Relaxed structures: I-42d CuGaS2(110) on C2221 Y3TaO7(100)

2 cells of CuGaS2(110) on 1 of Y3TaO7(100), with [1-10] along [001]; the film is strained by +0.0% and −1.1% in the plane and +0.3% along its normal. The learned potential PET-MAD placed the film on the substrate, for up to three pairs of terminations. DFT then relaxed up to 6 Å on each side of the interface, with the rest of the substrate held and the rest of the film rigid, and the same atoms of each slab alone.

The interface (24 Cu, 24 Ga, 70 O, 48 S, 10 Ta and 30 Y atoms), relaxed in r2SCAN+rVV10:
206
Lattice="7.4245 0 0 0 10.4666 0 0 0 56" pbc="T T F"
O 3.774 9.032 7.175
Y 2.032 7.79 7.418
Y 5.387 7.5 7.532
O 0.135 6.504 7.602
O 3.511 6.337 7.67
O 4.539 3.683 8.181
O 5.846 8.801 9.049
O 1.843 4.64 9.074
Ta 3.817 4.973 9.119
Y 3.717 10.335 9.095
O 1.893 1.14 9.187
O 5.585 5.987 9.234
O 1.731 8.833 9.19
Ta 0.07 5.366 9.274
O 5.502 1.006 9.475
Y 7.42 10.43 9.599
O 7.055 3.767 10.159
Y 1.805 2.714 10.705
O 3.789 3.909 10.783
O 0.275 6.437 10.754
O 3.564 6.517 10.753
Y 5.551 7.633 10.965
Y 5.457 2.421 11.106
Y 1.97 7.976 11.236
O 0.203 1.313 11.443
O 3.978 9.224 11.383
O 7.219 9.139 11.456
O 3.346 1.372 11.652
Y 3.68 5.197 12.709
Ta 0 0 12.94
Ta 3.712 0 12.925
O 5.568 0.704 12.933
O 5.568 3.781 12.933
O 1.856 3.882 12.933
O 5.568 6.585 12.933
O 1.856 6.686 12.933
O 1.856 9.762 12.933
Y 0 5.233 13.127
O 0.308 1.335 14.305
O 7.117 9.132 14.305
O 3.524 1.288 14.456
O 3.9 9.179 14.456
Y 5.622 2.433 14.667
Y 1.802 8.034 14.667
Y 1.91 2.801 14.923
Y 5.515 7.666 14.923
O 7.236 3.945 15.134
O 0.188 6.521 15.134
O 4.02 3.898 15.286
O 3.405 6.568 15.286
Y 3.712 0 16.463
O 5.568 1.351 16.658
O 1.856 1.453 16.658
O 1.856 4.529 16.658
Ta 0 5.233 16.666
Ta 3.712 5.233 16.651
O 5.568 5.938 16.658
O 5.568 9.014 16.658
O 1.856 9.116 16.658
Y 0 0 16.853
O 7.117 3.898 18.03
O 0.308 6.568 18.03
O 3.9 3.945 18.182
O 3.524 6.521 18.182
Y 1.802 2.801 18.393
Y 5.622 7.666 18.393
Y 5.515 2.433 18.649
Y 1.91 8.034 18.649
O 0.188 1.288 18.86
O 7.236 9.179 18.86
O 3.405 1.335 19.012
O 4.02 9.132 19.012
Y 3.712 5.233 20.189
O 1.834 6.665 20.343
Ta 0.016 0.03 20.386
O 5.574 0.649 20.394
O 5.517 3.768 20.446
O 5.601 6.582 20.36
O 1.847 9.719 20.388
Ta 3.699 10.46 20.364
O 1.911 3.842 20.481
Y 0.035 5.183 20.631
O 0.37 1.379 21.664
O 3.506 1.289 21.877
O 3.929 9.131 21.863
O 7.185 9.215 21.935
Y 1.768 7.959 22.085
Y 5.635 2.372 22.181
Y 5.609 7.633 22.332
O 3.482 6.391 22.439
O 0.169 6.453 22.507
Y 1.924 2.718 22.626
O 7.268 3.841 22.672
O 4.098 3.685 23.211
O 5.668 1.015 23.842
Y 3.735 10.426 23.769
Ta 3.662 5.361 23.956
O 5.564 5.905 24.043
O 1.814 1.136 24.107
O 1.992 8.865 24.134
Y 0.02 10.331 24.115
O 1.888 4.631 24.172
Ta 7.385 5.028 24.213
O 5.362 8.803 24.238
O 0.281 6.672 25.249
O 3.555 6.569 25.492
O 6.897 4.038 25.654
Y 5.726 7.459 25.764
Y 1.814 7.856 26.015
O 7.341 9.083 26.267
S 5.228 0.788 27.455
Cu 7.042 4.253 27.585
S 1.633 0.759 27.751
Ga 7.078 10.083 27.795
S 1.394 5.749 27.873
S 5.301 5.8 28.052
Cu 3.559 10.121 28.263
Ga 3.28 4.948 28.492
Cu 5.259 1.72 29.524
S 7.063 3.171 29.618
S 7.183 8.594 29.634
Ga 1.537 1.924 29.674
Cu 1.544 7.139 29.652
S 3.408 8.462 29.717
S 3.464 3.158 29.79
Ga 5.374 7.262 29.809
Ga 7.099 4.49 31.519
S 5.244 0.631 31.561
S 1.52 0.651 31.587
Cu 3.405 4.574 31.575
S 1.521 5.86 31.579
S 5.276 5.876 31.619
Ga 3.37 9.807 31.599
Cu 7.103 9.791 31.576
Cu 1.534 1.935 33.458
Ga 5.242 1.931 33.458
S 3.386 3.258 33.452
S 7.103 3.254 33.46
Ga 1.53 7.164 33.458
Cu 5.246 7.168 33.458
S 3.391 8.487 33.46
S 7.098 8.492 33.452
S 1.534 0.639 35.336
S 5.242 0.64 35.345
Ga 3.387 4.548 35.341
Cu 7.102 4.551 35.336
S 1.529 5.874 35.345
S 5.246 5.872 35.336
Cu 3.389 9.784 35.336
Ga 7.099 9.781 35.341
Ga 1.53 1.931 37.221
Cu 5.246 1.935 37.221
S 3.391 3.254 37.224
S 7.098 3.258 37.216
Cu 1.534 7.168 37.221
Ga 5.242 7.164 37.221
S 3.386 8.492 37.216
S 7.103 8.487 37.224
S 1.529 0.64 39.108
S 5.246 0.639 39.1
Ga 7.099 4.548 39.104
Cu 3.389 4.551 39.099
S 1.534 5.872 39.1
S 5.242 5.874 39.108
Ga 3.387 9.781 39.104
Cu 7.102 9.784 39.099
Cu 1.534 1.935 40.984
Ga 5.242 1.931 40.984
S 3.386 3.258 40.979
S 7.103 3.254 40.987
Ga 1.53 7.164 40.984
Cu 5.246 7.168 40.984
S 3.391 8.487 40.987
S 7.098 8.492 40.979
S 1.534 0.639 42.863
S 5.242 0.64 42.871
Ga 3.387 4.548 42.867
Cu 7.102 4.551 42.863
S 1.529 5.874 42.871
S 5.246 5.872 42.863
Cu 3.389 9.784 42.863
Ga 7.099 9.781 42.867
Ga 1.51 1.924 44.744
S 7.103 3.277 44.739
Ga 5.222 7.157 44.744
S 3.39 8.511 44.739
Cu 5.257 1.944 44.757
S 3.379 3.243 44.761
Cu 1.545 7.177 44.757
S 7.091 8.476 44.761
S 1.499 0.585 46.593
S 5.337 0.608 46.623
Ga 7.146 4.604 46.627
S 1.625 5.842 46.623
S 5.211 5.818 46.593
Ga 3.433 9.837 46.627
Cu 3.435 4.305 46.814
Cu 7.147 9.539 46.814
Cu 1.583 2.311 47.977
Ga 5.117 2.392 47.986
Cu 5.295 7.544 47.977
Ga 1.405 7.625 47.986
S 7.081 3.343 48.509
S 3.369 8.576 48.509
S 3.35 3.286 48.845
S 7.062 8.52 48.845

The strained slab of I-42d CuGaS2(110) alone (24 Cu, 24 Ga and 48 S atoms), relaxed in r2SCAN+rVV10:
96
Lattice="7.4245 0 0 0 10.4666 0 0 0 34.56" pbc="T T F"
S 5.198 0.685 6.599
S 1.486 5.919 6.599
S 1.516 0.72 6.917
S 5.228 5.953 6.917
Cu 7.155 4.927 7.447
Ga 3.257 5.005 7.438
Cu 3.443 10.16 7.447
Ga 6.969 10.239 7.438
Cu 5.282 1.729 8.618
Cu 1.569 6.963 8.618
Ga 1.572 1.983 8.803
S 3.475 3.232 8.819
S 7.065 3.212 8.849
Ga 5.284 7.216 8.803
S 3.353 8.445 8.849
S 7.187 8.466 8.818
S 5.235 0.637 10.677
S 1.531 0.67 10.699
Cu 3.401 4.566 10.683
Ga 7.078 4.553 10.703
S 1.523 5.871 10.677
S 5.243 5.904 10.699
Ga 3.365 9.786 10.703
Cu 7.114 9.799 10.683
Cu 1.532 1.942 12.577
Ga 5.241 1.938 12.577
S 3.385 3.265 12.571
S 7.101 3.261 12.579
Ga 1.529 7.172 12.577
Cu 5.245 7.175 12.577
S 3.389 8.495 12.579
S 7.097 8.499 12.571
S 1.532 0.646 14.455
S 5.24 0.648 14.464
Ga 3.386 4.555 14.46
Cu 7.1 4.558 14.455
S 1.528 5.881 14.464
S 5.245 5.879 14.455
Cu 3.388 9.792 14.455
Ga 7.098 9.788 14.46
Ga 1.529 1.938 16.34
Cu 5.245 1.942 16.34
S 3.389 3.261 16.343
S 7.097 3.265 16.335
Cu 1.532 7.175 16.34
Ga 5.241 7.172 16.34
S 3.385 8.499 16.335
S 7.101 8.495 16.343
S 1.528 0.648 18.227
S 5.245 0.646 18.219
Cu 3.388 4.558 18.218
Ga 7.098 4.555 18.223
S 1.532 5.879 18.219
S 5.24 5.881 18.227
Ga 3.386 9.788 18.223
Cu 7.1 9.792 18.218
Cu 1.532 1.942 20.103
Ga 5.241 1.938 20.104
S 3.385 3.265 20.098
S 7.101 3.261 20.106
Ga 1.529 7.172 20.104
Cu 5.245 7.175 20.103
S 3.389 8.495 20.106
S 7.097 8.499 20.098
S 1.532 0.646 21.982
S 5.24 0.648 21.99
Ga 3.386 4.555 21.986
Cu 7.1 4.558 21.982
S 1.528 5.881 21.99
S 5.245 5.879 21.982
Cu 3.388 9.792 21.982
Ga 7.098 9.788 21.986
Ga 1.509 1.931 23.863
Cu 5.255 1.951 23.876
S 3.378 3.25 23.881
S 7.101 3.284 23.858
Cu 1.543 7.185 23.876
Ga 5.221 7.164 23.863
S 3.389 8.518 23.858
S 7.09 8.483 23.881
S 1.497 0.592 25.712
S 5.336 0.616 25.742
Ga 7.144 4.611 25.746
S 1.624 5.849 25.742
S 5.209 5.826 25.712
Ga 3.432 9.844 25.746
Cu 3.434 4.313 25.933
Cu 7.146 9.546 25.933
Cu 1.582 2.318 27.096
Ga 5.116 2.399 27.105
Ga 1.404 7.632 27.105
Cu 5.294 7.552 27.096
S 7.08 3.35 27.628
S 3.367 8.584 27.628
S 3.349 3.294 27.964
S 7.061 8.527 27.964

The interface (24 Cu, 24 Ga, 70 O, 48 S, 10 Ta and 30 Y atoms), relaxed in r2SCAN+rVV10:
206
Lattice="7.4245 0 0 0 10.4666 0 0 0 56" pbc="T T F"
O 0.417 5.603 7.437
Y 1.812 3.133 7.646
O 3.75 4.046 7.723
Y 1.044 7.568 8.035
O 2.958 6.765 8.19
O 7.15 3.183 8.437
O 2.068 1.515 8.94
O 5.77 9.064 9.046
Ta 7.237 4.912 9.131
Ta 3.646 5.288 9.13
O 5.526 5.796 9.207
O 1.766 9.24 9.268
O 1.81 4.463 9.383
Y 3.766 0.016 9.542
O 5.46 1.238 9.533
Y 7.321 0.11 9.593
O 0.405 6.81 9.964
O 3.897 3.983 10.745
Y 5.637 7.655 10.71
O 3.588 6.558 10.823
Y 1.845 2.888 11.013
O 7.236 4.234 10.994
Y 5.592 2.62 11.169
Y 1.927 7.981 11.212
O 0.251 1.337 11.457
O 4.019 9.201 11.468
O 7.19 9.177 11.473
O 3.355 1.291 11.562
Y 3.761 5.263 12.734
Ta 0 0 12.978
Ta 3.712 0 12.962
O 5.568 0.704 12.97
O 5.568 3.781 12.97
O 1.856 3.882 12.97
O 5.568 6.585 12.97
O 1.856 6.686 12.97
O 1.856 9.762 12.97
Y 0 5.233 13.165
O 0.308 1.335 14.342
O 7.117 9.132 14.342
O 3.524 1.288 14.494
O 3.9 9.179 14.494
Y 5.622 2.433 14.705
Y 1.802 8.034 14.705
Y 1.91 2.801 14.961
Y 5.515 7.666 14.961
O 7.236 3.945 15.172
O 0.188 6.521 15.172
O 4.02 3.898 15.323
O 3.405 6.568 15.323
Y 3.712 0 16.501
O 5.568 1.351 16.696
O 1.856 1.453 16.696
O 1.856 4.529 16.696
Ta 0 5.233 16.703
Ta 3.712 5.233 16.688
O 5.568 5.938 16.696
O 5.568 9.014 16.696
O 1.856 9.116 16.696
Y 0 0 16.89
O 7.117 3.898 18.068
O 0.308 6.568 18.068
O 3.9 3.945 18.219
O 3.524 6.521 18.219
Y 1.802 2.801 18.43
Y 5.622 7.666 18.43
Y 5.515 2.433 18.686
Y 1.91 8.034 18.686
O 0.188 1.288 18.898
O 7.236 9.179 18.898
O 3.405 1.335 19.049
O 4.02 9.132 19.049
Y 3.712 5.233 20.227
Ta 0.005 0.011 20.394
Ta 3.718 0.013 20.403
O 5.575 0.723 20.42
O 1.855 3.837 20.435
O 5.58 3.764 20.406
O 1.855 6.644 20.375
O 5.581 6.592 20.412
O 1.854 9.765 20.435
Y 0.021 5.206 20.6
O 7.094 9.201 21.833
O 0.281 1.312 21.853
O 3.49 1.325 21.924
O 3.979 9.214 21.925
Y 5.596 2.509 22.169
Y 1.849 7.943 22.15
Y 5.536 7.651 22.4
Y 1.873 2.849 22.576
O 3.963 3.988 22.628
O 7.252 3.988 22.551
O 0.163 6.546 22.606
O 3.503 6.609 22.704
Y 0.11 0.005 23.792
Y 3.569 0.019 23.801
O 1.823 9.166 23.903
O 1.866 4.805 24.074
Ta 3.728 5.218 24.086
O 5.562 6.014 24.094
O 5.546 1.294 24.191
O 1.832 1.358 24.172
Ta 0.013 5.259 24.167
O 5.627 8.95 24.337
O 6.984 3.723 25.142
O 4.024 3.784 25.321
O 0.125 6.469 25.7
O 3.667 6.466 25.841
Y 5.65 7.496 25.82
Y 5.526 2.572 25.968
S 1.768 9.615 27.128
Ga 3.567 5.468 27.376
S 1.688 4.271 27.526
Cu 0.105 5.882 27.628
S 5.514 9.761 27.67
S 5.573 4.638 27.867
Cu 3.44 0.183 28.065
Ga 0.179 0.042 28.313
Cu 1.716 8.64 29.238
S 3.452 7.092 29.313
S 3.609 1.857 29.518
S 7.301 1.9 29.518
Ga 1.764 3.238 29.477
S 7.324 7.196 29.455
Ga 5.316 8.315 29.54
Cu 5.413 3.204 29.565
Ga 7.324 5.84 31.329
Cu 3.577 5.896 31.259
S 1.743 9.714 31.34
Ga 3.599 0.561 31.399
Cu 7.288 0.551 31.372
S 1.753 4.508 31.376
S 5.434 4.543 31.405
S 5.442 9.694 31.371
S 3.587 1.878 33.247
S 7.304 1.874 33.239
Cu 1.732 3.197 33.244
Ga 5.448 3.201 33.244
S 3.592 7.107 33.239
S 7.3 7.112 33.247
Ga 1.735 8.434 33.244
Cu 5.444 8.431 33.244
Cu 3.588 0.581 35.123
Ga 7.303 0.584 35.127
S 1.732 4.494 35.123
S 5.448 4.492 35.131
Ga 3.591 5.818 35.127
Cu 7.301 5.814 35.123
S 1.736 9.725 35.131
S 5.444 9.727 35.123
S 3.592 1.874 37.002
S 7.3 1.878 37.01
Ga 1.735 3.201 37.008
Cu 5.444 3.197 37.008
S 3.587 7.112 37.01
S 7.304 7.107 37.002
Cu 1.732 8.431 37.008
Ga 5.448 8.434 37.008
Ga 3.591 0.584 38.891
Cu 7.301 0.581 38.886
S 1.736 4.492 38.895
S 5.444 4.494 38.886
Cu 3.588 5.814 38.886
Ga 7.303 5.818 38.891
S 1.732 9.727 38.886
S 5.448 9.725 38.895
S 3.587 1.878 40.774
S 7.304 1.874 40.766
Cu 1.732 3.197 40.771
Ga 5.448 3.201 40.771
S 3.592 7.107 40.766
S 7.3 7.112 40.774
Ga 1.735 8.434 40.771
Cu 5.444 8.431 40.771
Cu 3.588 0.581 42.649
S 1.732 4.494 42.65
Cu 7.301 5.814 42.649
S 5.444 9.727 42.65
Ga 7.303 0.584 42.654
S 5.448 4.492 42.658
Ga 3.591 5.818 42.654
S 1.736 9.725 42.658
S 3.588 1.855 44.526
S 7.311 1.889 44.548
Ga 1.755 3.209 44.531
Cu 5.433 3.188 44.544
S 3.599 7.123 44.548
S 7.3 7.088 44.526
Cu 1.721 8.422 44.544
Ga 5.468 8.442 44.531
Ga 3.545 0.528 46.414
S 1.767 4.547 46.38
S 5.353 4.524 46.41
Ga 7.257 5.762 46.414
S 1.641 9.757 46.41
S 5.479 9.781 46.38
Cu 7.255 0.827 46.601
Cu 3.543 6.06 46.601
Ga 5.573 2.741 47.773
Cu 1.682 2.821 47.764
Ga 1.86 7.974 47.773
Cu 5.395 8.055 47.764
S 3.609 1.789 48.296
S 7.322 7.023 48.296
S 7.34 1.846 48.632
S 3.628 7.079 48.632
